Relaxed surfaces of BeNi2Si2 (P-3m1)

Miller indices refer to the conventional cell with roughly a = 3.8 Å, c = 4.6 Å. A slab's termination, or an adsorbate's site, needn't be the most stable one. Unless it was free, the lattice is the bulk crystal's, which may come from another functional.

A (0001) slab (3 Be, 6 Ni and 6 Si atoms), relaxed in r2SCAN:
15
Lattice="3.7691 0 0 -1.8845 3.2641 0 0 0 26.2501" pbc="T T F"
Si 0 2.176 7.03
Ni 1.885 1.088 7.826
Be 0 0 8.258
Ni 0 2.176 9.303
Si 1.885 1.088 10.12
Si 0 2.176 11.544
Ni 1.885 1.088 12.415
Be 0 0 13.125
Ni 0 2.176 13.835
Si 1.885 1.088 14.706
Si 0 2.176 16.13
Ni 1.885 1.088 16.947
Be 0 0 17.992
Ni 0 2.176 18.424
Si 1.885 1.088 19.221

A (11-20) slab (6 Be, 12 Ni and 12 Si atoms), relaxed in r2SCAN:
30
Lattice="4.5548 0 0 0 6.5282 0 0 0 23.4027" pbc="T T F"
Si 2.973 1.088 6.936
Si 1.582 5.44 6.936
Ni 0.686 1.087 7.055
Be 0 3.264 7.06
Ni 3.869 5.441 7.055
Si 1.588 2.169 8.823
Si 2.967 4.359 8.823
Be 0 0 8.851
Ni 3.848 2.188 8.928
Ni 0.707 4.34 8.928
Ni 0.711 1.081 10.753
Si 2.972 1.092 10.764
Be 0 3.264 10.774
Si 1.583 5.436 10.764
Ni 3.843 5.447 10.753
Be 0 0 12.629
Si 1.583 2.172 12.639
Ni 3.843 2.183 12.649
Ni 0.711 4.345 12.649
Si 2.972 4.356 12.639
Ni 0.707 1.076 14.475
Ni 3.848 5.452 14.475
Si 2.967 1.095 14.58
Be 0 3.264 14.551
Si 1.588 5.433 14.58
Be 0 0 16.343
Ni 3.869 2.177 16.348
Ni 0.686 4.351 16.348
Si 1.582 2.176 16.466
Si 2.973 4.352 16.466

A (10-10) slab (10 Be, 20 Ni and 20 Si atoms), relaxed in r2SCAN:
50
Lattice="4.5548 0 0 0 7.5382 0 0 0 30.3006" pbc="T T F"
Be 0.027 0 7.274
Si 2.975 1.856 8.016
Si 2.975 5.683 8.016
Ni 0.695 1.845 8.154
Ni 0.695 5.695 8.155
Si 1.592 3.77 9.081
Ni 3.866 3.769 9.13
Si 1.594 0.001 9.155
Ni 3.833 0.001 9.303
Be 4.521 1.905 10.248
Be 4.52 5.635 10.246
Si 2.982 3.769 11.275
Ni 0.705 0 11.377
Si 2.96 0.001 11.398
Ni 0.718 3.77 11.35
Si 1.579 1.899 12.427
Ni 3.844 1.898 12.439
Si 1.58 5.641 12.426
Ni 3.845 5.641 12.435
Be 4.547 0.001 13.519
Be 0.013 3.769 13.517
Ni 0.711 1.887 14.612
Si 2.974 1.888 14.608
Ni 0.711 5.652 14.612
Si 2.973 5.651 14.6
Si 1.581 3.772 15.701
Ni 3.844 3.771 15.689
Si 1.581 7.535 15.693
Ni 3.843 7.536 15.688
Be 0.008 1.884 16.782
Be 4.542 5.654 16.784
Ni 0.71 3.782 17.866
Si 2.975 3.782 17.875
Ni 0.711 7.524 17.862
Si 2.976 7.524 17.873
Si 1.594 1.883 18.903
Ni 3.85 1.884 18.923
Si 1.573 5.654 19.026
Ni 3.837 5.653 18.95
Be 0.035 3.788 20.054
Be 0.033 7.518 20.053
Ni 0.722 1.883 20.998
Si 2.96 1.884 21.146
Ni 0.689 5.653 21.17
Si 2.963 5.653 21.22
Ni 3.86 0.039 22.146
Ni 3.86 3.728 22.146
Si 1.58 0.028 22.285
Si 1.58 3.74 22.285
Be 4.528 1.884 23.026

A (01-12) slab (6 Be, 12 Ni and 12 Si atoms), relaxed in r2SCAN:
30
Lattice="3.7691 0 0 0 7.9602 0 0 0 23.4203" pbc="T T F"
Si 0 2.749 6.939
Be 0 0.046 7.027
Si 0 5.298 7.031
Ni 1.885 1.366 7.13
Ni 1.885 6.697 7.053
Be 1.885 2.755 8.785
Si 1.885 5.346 8.812
Si 1.885 0.039 8.916
Ni 0 1.424 8.921
Ni 0 3.995 9.007
Si 0 0.076 10.716
Ni 1.885 4.078 10.747
Si 0 2.683 10.848
Be 0 5.372 10.777
Ni 1.885 6.648 10.8
Be 1.885 0.053 12.644
Si 1.885 2.742 12.572
Ni 0 6.737 12.62
Ni 0 1.347 12.673
Si 1.885 5.349 12.704
Ni 1.885 1.43 14.413
Ni 1.885 4.001 14.499
Si 0 5.385 14.505
Si 0 0.079 14.608
Be 0 2.669 14.635
Ni 0 4.058 16.29
Si 1.885 0.127 16.389
Be 1.885 5.379 16.394
Ni 0 6.688 16.367
Si 1.885 2.676 16.481
